Relaxed structures from a DFT study of the Σ9 (114)[1-10] symmetric tilt grain boundary in diamond-cubic Ge

They can include metastable forms and reference structures, such as a clean host or a free molecule. Learned potentials proposed many of the starting structures, and made any amorphous part.

One form of the boundary (Ge176), relaxed in r2SCAN:
176
Lattice="8.028 0 0 4.014 17.03 0 0 0 30.1787" pbc="T T T"
Ge 10.013 8.841 0.124
Ge 6.006 8.852 0.072
Ge 3.964 13.127 0.146
Ge 6.001 6.487 0.815
Ge 7.982 2.195 1.048
Ge 4.033 2.303 0.964
Ge 1.981 6.543 0.986
Ge 6.077 12.674 1.319
Ge 9.931 12.57 1.385
Ge 8.027 16.917 1.423
Ge 3.994 16.77 1.526
Ge 6.013 10.354 1.987
Ge 10.002 10.211 2.129
Ge 4.051 6.08 2.28
Ge 7.944 6.057 2.264
Ge 6.072 16.314 2.781
Ge 9.963 16.303 2.801
Ge 4.026 3.724 2.993
Ge 7.99 3.708 3.008
Ge 6.721 13.993 3.317
Ge 9.293 13.977 3.303
Ge 4.074 9.842 3.379
Ge 7.925 9.836 3.399
Ge 7.275 7.569 4.102
Ge 4.7 7.572 4.165
Ge 2.001 3.186 4.278
Ge 6.004 3.2 4.331
Ge 2.01 0.761 4.716
Ge 5.999 0.768 4.731
Ge 4.035 11.364 5.303
Ge 9.97 12.684 5.289
Ge 7.982 11.249 5.412
Ge 6.06 12.803 5.396
Ge 4.001 0.533 6.114
Ge 8.022 0.513 6.08
Ge 7.957 7.334 6.449
Ge 4.063 7.379 6.598
Ge 2.001 3.828 6.685
Ge 6.016 3.841 6.73
Ge 1.955 6.21 7.317
Ge 8.017 9.683 7.289
Ge 4.027 9.793 7.27
Ge 10.016 14.079 7.271
Ge 4.009 2.628 7.482
Ge 8.023 2.607 7.458
Ge 6.05 6.185 7.5
Ge 6.026 14.18 7.468
Ge 3.957 15.537 7.49
Ge 8.071 15.561 7.521
Ge 6.036 10.21 8.624
Ge 10.027 10.182 8.594
Ge 10.032 12.549 9.26
Ge 6.036 12.557 9.363
Ge 8.761 16.607 9.611
Ge 11.319 16.581 9.591
Ge 4.081 1.926 9.84
Ge 7.99 1.891 9.812
Ge 9.344 6.425 9.77
Ge 6.761 6.44 9.858
Ge 9.997 8.701 10.543
Ge 6.103 8.728 10.575
Ge 3.986 12.906 10.67
Ge 8.073 12.932 10.69
Ge 2.006 2.425 11.085
Ge 6.056 2.594 11.15
Ge 3.954 15.203 11.47
Ge 8.11 15.226 11.489
Ge 1.957 4.866 11.643
Ge 6.124 4.963 11.756
Ge 4.021 9.078 11.856
Ge 8.066 9.236 11.953
Ge 4.002 11.432 12.622
Ge 8.079 11.549 12.706
Ge 6.023 15.756 12.655
Ge 4.011 5.4 12.95
Ge 10.057 15.703 12.872
Ge 2.015 1.108 13.178
Ge 6.039 1.129 13.193
Ge 8.087 5.326 13.202
Ge 4.014 7.694 13.848
Ge 8.066 7.709 13.863
Ge 6.009 11.989 13.939
Ge 10.088 11.961 14.076
Ge 4.015 1.573 14.502
Ge 8.053 1.569 14.528
Ge 6 14.337 14.685
Ge 10.082 14.302 14.844
Ge 4.009 3.985 14.973
Ge 8.078 3.903 15.235
Ge 2.029 8.189 15.214
Ge 6.036 8.178 15.162
Ge 6.041 10.543 15.904
Ge 10.061 10.487 16.075
Ge 8.009 14.727 16.053
Ge 4.06 14.835 16.137
Ge 5.965 4.356 16.408
Ge 4.015 0.113 16.513
Ge 2.112 4.46 16.475
Ge 8.048 0.26 16.616
Ge 6.029 6.676 17.077
Ge 2.04 6.819 17.218
Ge 7.991 10.95 17.37
Ge 4.098 10.973 17.354
Ge 2.079 0.727 17.89
Ge 5.97 0.716 17.871
Ge 4.052 13.322 18.097
Ge 8.016 13.306 18.082
Ge 5.321 3.037 18.406
Ge 2.749 3.053 18.392
Ge 4.117 7.194 18.488
Ge 7.968 7.188 18.469
Ge 4.767 9.461 19.191
Ge 7.342 9.458 19.254
Ge 6.038 13.83 19.42
Ge 10.041 13.844 19.368
Ge 6.043 16.262 19.82
Ge 10.032 16.269 19.806
Ge 2.072 4.346 20.379
Ge 8.007 5.666 20.392
Ge 5.982 4.227 20.486
Ge 4.06 5.781 20.501
Ge 4.02 16.517 21.17
Ge 8.041 16.497 21.203
Ge 4.085 9.696 21.539
Ge 7.979 9.651 21.687
Ge 6.026 13.189 21.819
Ge 10.041 13.202 21.774
Ge 2.026 2.951 22.361
Ge 8.015 7.237 22.359
Ge 4.025 7.347 22.378
Ge 10.087 10.82 22.407
Ge 4.019 14.423 22.548
Ge 3.971 1.469 22.61
Ge 8.085 1.493 22.579
Ge 6.016 2.85 22.557
Ge 5.992 10.845 22.589
Ge 8.033 14.402 22.571
Ge 2.015 6.848 23.683
Ge 6.006 6.82 23.713
Ge 2.01 4.481 24.35
Ge 6.006 4.473 24.452
Ge 0.723 0.449 24.681
Ge 3.281 0.423 24.701
Ge 2.698 10.605 24.86
Ge 5.281 10.59 24.947
Ge 4.052 15.139 24.901
Ge 7.961 15.104 24.93
Ge 2.045 8.329 25.632
Ge 5.939 8.302 25.664
Ge 3.969 4.098 25.779
Ge 8.056 4.124 25.76
Ge 5.986 14.436 26.239
Ge 10.036 14.605 26.174
Ge 3.932 1.804 26.578
Ge 8.088 1.827 26.559
Ge 10.085 12.164 26.733
Ge 5.918 12.067 26.845
Ge 8.021 7.952 26.946
Ge 3.976 7.794 27.043
Ge 6.019 1.274 27.744
Ge 8.04 5.598 27.711
Ge 3.963 5.481 27.795
Ge 1.985 1.327 27.961
Ge 8.031 11.63 28.039
Ge 3.955 11.704 28.291
Ge 6.003 15.901 28.283
Ge 10.027 15.922 28.268
Ge 8.028 9.336 28.938
Ge 6.033 5.041 29.028
Ge 3.976 9.321 28.953
Ge 1.954 5.069 29.165
Ge 3.989 15.461 29.618
Ge 8.027 15.457 29.592
Ge 6.042 2.693 29.774
Ge 1.96 2.728 29.933
Ge 8.033 13.045 30.063

The cleaved cell (Ge176), relaxed in r2SCAN:
176
Lattice="8.028 0 0 4.014 17.03 0 0 0 43.1787" pbc="T T F"
Ge 2.211 1.914 6.68
Ge 10.113 12.804 6.87
Ge 6.047 12.979 7.228
Ge 6.247 1.811 7.519
Ge 4.047 11.662 7.832
Ge 8.096 11.73 7.787
Ge 0.392 0.792 8.079
Ge 4.058 0.823 8.14
Ge 4.019 7.349 8.176
Ge 1.927 3.733 8.635
Ge 8.075 7.307 8.892
Ge 5.912 3.831 8.992
Ge 10.062 14.109 9.065
Ge 4.045 9.655 9.241
Ge 2.15 6.129 9.338
Ge 8.028 9.724 9.266
Ge 4.012 15.668 9.339
Ge 5.911 6.267 9.4
Ge 6.064 14.26 9.397
Ge 8.116 15.677 9.362
Ge 7.994 2.706 9.723
Ge 3.863 2.721 9.757
Ge 6.019 10.238 10.599
Ge 10.067 10.234 10.565
Ge 10.062 12.631 11.17
Ge 6.056 12.62 11.3
Ge 11.316 16.55 11.524
Ge 8.773 16.575 11.551
Ge 9.345 6.42 11.739
Ge 6.742 6.453 11.792
Ge 7.964 1.822 11.979
Ge 4.088 1.862 12.007
Ge 9.997 8.711 12.51
Ge 6.108 8.741 12.553
Ge 4.001 12.911 12.624
Ge 8.1 12.932 12.636
Ge 2.002 2.402 13.184
Ge 6.047 2.56 13.28
Ge 3.961 15.2 13.427
Ge 8.115 15.217 13.448
Ge 1.945 4.86 13.66
Ge 6.106 4.963 13.742
Ge 4.021 9.072 13.833
Ge 8.07 9.226 13.937
Ge 4.006 11.431 14.581
Ge 6.028 15.749 14.628
Ge 8.089 11.548 14.663
Ge 10.061 15.692 14.837
Ge 4.002 5.402 14.953
Ge 2.006 1.077 15.25
Ge 8.069 5.337 15.19
Ge 6.032 1.092 15.277
Ge 4.011 7.696 15.84
Ge 8.065 7.712 15.861
Ge 6.016 11.981 15.906
Ge 10.093 11.955 16.047
Ge 8.049 1.544 16.583
Ge 4.006 1.555 16.557
Ge 6.002 14.328 16.659
Ge 10.085 14.295 16.815
Ge 4.004 3.979 16.98
Ge 8.068 3.895 17.231
Ge 2.029 8.185 17.21
Ge 6.033 8.174 17.157
Ge 6.042 10.539 17.883
Ge 8.01 14.716 18.032
Ge 10.063 10.485 18.056
Ge 4.061 14.823 18.119
Ge 5.96 4.358 18.41
Ge 4.009 0.092 18.546
Ge 2.102 4.465 18.472
Ge 8.045 0.238 18.654
Ge 6.025 6.678 19.082
Ge 2.039 6.821 19.223
Ge 4.1 10.962 19.339
Ge 7.991 10.937 19.354
Ge 2.076 0.711 19.915
Ge 5.964 0.702 19.891
Ge 4.05 13.308 20.077
Ge 8.015 13.292 20.059
Ge 2.742 3.048 20.388
Ge 5.318 3.032 20.405
Ge 4.114 7.192 20.5
Ge 7.966 7.187 20.476
Ge 4.765 9.463 21.196
Ge 7.343 9.46 21.256
Ge 10.039 13.819 21.349
Ge 6.037 13.806 21.402
Ge 6.043 16.232 21.824
Ge 10.029 16.238 21.804
Ge 2.068 4.34 22.376
Ge 8.005 5.664 22.403
Ge 5.979 4.223 22.484
Ge 4.056 5.777 22.515
Ge 4.017 16.486 23.159
Ge 8.041 16.464 23.197
Ge 4.083 9.693 23.552
Ge 7.978 9.648 23.698
Ge 6.023 13.167 23.803
Ge 10.037 13.179 23.756
Ge 2.03 2.932 24.347
Ge 8.014 7.237 24.376
Ge 4.022 7.348 24.396
Ge 10.086 10.813 24.427
Ge 8.087 1.47 24.549
Ge 6.018 2.831 24.543
Ge 4.013 14.393 24.533
Ge 3.974 1.444 24.582
Ge 5.99 10.837 24.609
Ge 8.029 14.371 24.562
Ge 6.004 6.821 25.733
Ge 2.012 6.852 25.71
Ge 2.019 4.471 26.332
Ge 6.009 4.461 26.432
Ge 0.727 0.393 26.628
Ge 3.284 0.371 26.653
Ge 2.694 10.615 26.894
Ge 7.955 15.047 26.928
Ge 4.041 15.082 26.892
Ge 5.279 10.599 26.978
Ge 8.062 4.105 27.726
Ge 2.047 8.347 27.669
Ge 5.935 8.315 27.691
Ge 3.978 4.081 27.761
Ge 5.973 14.387 28.242
Ge 10.027 14.554 28.184
Ge 3.937 1.768 28.512
Ge 8.092 1.79 28.48
Ge 10.071 12.122 28.82
Ge 5.908 12.028 28.927
Ge 8.017 7.974 28.981
Ge 3.977 7.816 29.085
Ge 6.032 1.238 29.657
Ge 8.074 5.612 29.653
Ge 3.987 5.496 29.762
Ge 1.983 1.285 29.87
Ge 8.016 11.584 30.157
Ge 5.972 15.869 30.259
Ge 10.025 15.892 30.256
Ge 3.944 11.651 30.392
Ge 6.078 5.106 30.967
Ge 1.978 5.089 31.107
Ge 3.948 9.263 31.078
Ge 7.991 9.277 31.057
Ge 8.002 15.387 31.534
Ge 6.11 2.756 31.6
Ge 3.97 15.392 31.613
Ge 2.025 2.737 31.777
Ge 8.003 13.028 32.176
Ge 3.976 13.094 32.421
Ge 9.976 8.788 32.465
Ge 5.962 8.856 32.458
Ge 4.12 2.276 32.901
Ge 8.042 2.169 33.003
Ge 5.998 6.377 33.078
Ge 1.965 6.387 33.229
Ge 8.02 16.923 33.45
Ge 11.993 16.83 33.59
Ge 9.935 12.662 33.718
Ge 6.074 12.876 33.723
Ge 6.088 10.489 34.438
Ge 4.028 5.82 34.51
Ge 9.873 10.239 34.5
Ge 7.972 5.736 34.554
Ge 6.041 16.686 34.898
Ge 9.986 16.84 35.036
Ge 4.097 3.325 35.13
Ge 9.002 14.584 35.12
Ge 7.764 3.268 35.224
Ge 4.053 9.444 35.244
Ge 1.94 2.18 35.549
Ge 7.03 7.658 35.755
Ge 6.593 14.314 35.835
Ge 7.922 9.915 36.056
Ge 4.619 7.386 36.396
Ge 5.878 2.088 36.498

The cleaved cell (Ge176), relaxed in r2SCAN:
176
Lattice="8.028 0 0 4.014 17.03 0 0 0 43.1787" pbc="T T F"
Ge 10.074 13.021 6.445
Ge 6.048 13.242 6.755
Ge 8.048 11.908 7.338
Ge 4.056 11.901 7.369
Ge 7.983 7.602 7.544
Ge 4.169 7.609 7.672
Ge 0.732 0.903 7.799
Ge 2.043 6.727 8.422
Ge 3.037 0.894 8.528
Ge 10.133 14.281 8.633
Ge 4.07 9.871 8.748
Ge 8.042 9.855 8.682
Ge 6.111 6.564 8.825
Ge 6.087 4.163 8.995
Ge 6.052 14.249 9.071
Ge 8.073 15.709 9.072
Ge 4.089 15.798 9.054
Ge 8.147 2.862 9.333
Ge 1.938 4.558 9.43
Ge 3.935 3.065 9.48
Ge 6.079 10.247 10.128
Ge 10.047 10.261 10.059
Ge 10.068 12.67 10.729
Ge 6.069 12.591 10.942
Ge 8.781 16.63 11.228
Ge 11.33 16.618 11.207
Ge 9.345 6.162 11.402
Ge 6.781 6.3 11.366
Ge 7.966 1.903 11.595
Ge 4.09 1.929 11.658
Ge 10.018 8.605 11.952
Ge 6.13 8.668 12.042
Ge 3.996 12.916 12.214
Ge 8.125 12.943 12.232
Ge 1.992 2.398 12.852
Ge 6.059 2.572 12.948
Ge 3.962 15.196 13.064
Ge 8.11 15.216 13.087
Ge 4.028 9.005 13.332
Ge 1.938 4.824 13.41
Ge 6.109 4.958 13.402
Ge 8.105 9.128 13.442
Ge 4.007 11.377 14.13
Ge 8.112 11.471 14.204
Ge 6.025 15.72 14.271
Ge 10.062 15.669 14.475
Ge 4.014 5.378 14.623
Ge 2.01 1.043 14.888
Ge 6.037 1.068 14.916
Ge 8.051 5.3 14.888
Ge 4.017 7.698 15.41
Ge 8.071 7.695 15.448
Ge 6.031 11.912 15.462
Ge 10.099 11.89 15.62
Ge 4.009 1.525 16.192
Ge 8.054 1.52 16.219
Ge 6.009 14.257 16.264
Ge 10.084 14.231 16.42
Ge 4.016 3.945 16.627
Ge 6.036 8.16 16.742
Ge 2.036 8.166 16.797
Ge 8.062 3.861 16.904
Ge 6.048 10.517 17.477
Ge 8.013 14.663 17.645
Ge 10.068 10.456 17.655
Ge 4.063 14.762 17.726
Ge 5.958 4.313 18.068
Ge 2.109 4.423 18.111
Ge 4.009 0.042 18.166
Ge 8.045 0.181 18.267
Ge 6.027 6.652 18.67
Ge 2.045 6.792 18.815
Ge 4.106 10.937 18.938
Ge 7.996 10.913 18.954
Ge 2.074 0.664 19.534
Ge 5.966 0.654 19.513
Ge 4.051 13.275 19.703
Ge 8.018 13.26 19.685
Ge 2.743 2.999 20.017
Ge 5.312 2.98 20.044
Ge 4.119 7.165 20.091
Ge 7.968 7.157 20.066
Ge 4.771 9.431 20.79
Ge 7.347 9.427 20.851
Ge 6.039 13.778 21.03
Ge 10.04 13.791 20.979
Ge 10.029 16.21 21.44
Ge 6.043 16.204 21.456
Ge 2.067 4.305 21.99
Ge 8.003 5.629 21.994
Ge 5.978 4.187 22.103
Ge 4.056 5.743 22.105
Ge 8.04 16.439 22.835
Ge 4.018 16.461 22.795
Ge 4.087 9.66 23.143
Ge 7.981 9.611 23.292
Ge 6.027 13.14 23.433
Ge 10.037 13.153 23.389
Ge 2.027 2.905 23.967
Ge 8.012 7.198 23.969
Ge 4.022 7.31 23.985
Ge 10.089 10.775 24.022
Ge 3.971 1.422 24.22
Ge 8.085 1.448 24.187
Ge 6.016 2.805 24.167
Ge 5.995 10.799 24.203
Ge 8.029 14.348 24.203
Ge 4.016 14.367 24.165
Ge 2.013 6.81 25.299
Ge 6.001 6.781 25.327
Ge 2.011 4.435 25.949
Ge 6.003 4.427 26.055
Ge 0.722 0.399 26.285
Ge 3.278 0.373 26.308
Ge 2.701 10.569 26.479
Ge 4.044 15.092 26.514
Ge 5.285 10.555 26.564
Ge 7.952 15.055 26.567
Ge 2.048 8.297 27.255
Ge 5.933 8.268 27.283
Ge 3.967 4.049 27.38
Ge 8.057 4.076 27.351
Ge 10.037 14.561 27.801
Ge 5.962 14.391 27.868
Ge 3.933 1.752 28.185
Ge 8.084 1.778 28.161
Ge 10.092 12.123 28.36
Ge 5.914 12.025 28.477
Ge 8.017 7.921 28.563
Ge 3.974 7.77 28.679
Ge 8.055 5.558 29.286
Ge 6.021 1.214 29.35
Ge 3.972 5.444 29.384
Ge 1.981 1.268 29.56
Ge 8.036 11.597 29.66
Ge 3.955 11.662 29.935
Ge 5.961 15.846 29.918
Ge 10.035 15.864 29.906
Ge 6.052 4.997 30.587
Ge 3.956 9.284 30.62
Ge 8.008 9.314 30.56
Ge 1.962 5.034 30.739
Ge 8.005 15.375 31.175
Ge 3.97 15.409 31.319
Ge 6.07 2.662 31.352
Ge 1.983 2.695 31.51
Ge 8.026 12.974 31.721
Ge 5.998 8.832 31.914
Ge 9.967 8.816 31.959
Ge 3.997 13.057 31.995
Ge 5.998 6.431 32.554
Ge 4.072 2.279 32.711
Ge 1.926 6.49 32.738
Ge 8.004 2.158 32.805
Ge 8.021 16.868 33.148
Ge 9.968 12.466 33.227
Ge 6.102 12.682 33.236
Ge 4.013 16.78 33.404
Ge 6.062 10.318 33.922
Ge 4.017 6.123 33.981
Ge 7.925 5.94 34.062
Ge 9.856 10.118 34.064
Ge 6.108 16.244 34.624
Ge 8.971 14.155 34.715
Ge 9.943 16.404 34.68
Ge 3.908 3.762 34.753
Ge 8.075 3.555 34.857
Ge 4.034 9.385 34.886
Ge 7.02 7.784 35.423
Ge 6.586 13.886 35.412
Ge 5.908 2.745 35.635
Ge 7.901 10.041 35.658
Ge 2.888 1.092 35.983
Ge 4.606 7.371 36.117
Ge 2.035 3.35 36.416
Ge 5.269 0.675 36.734
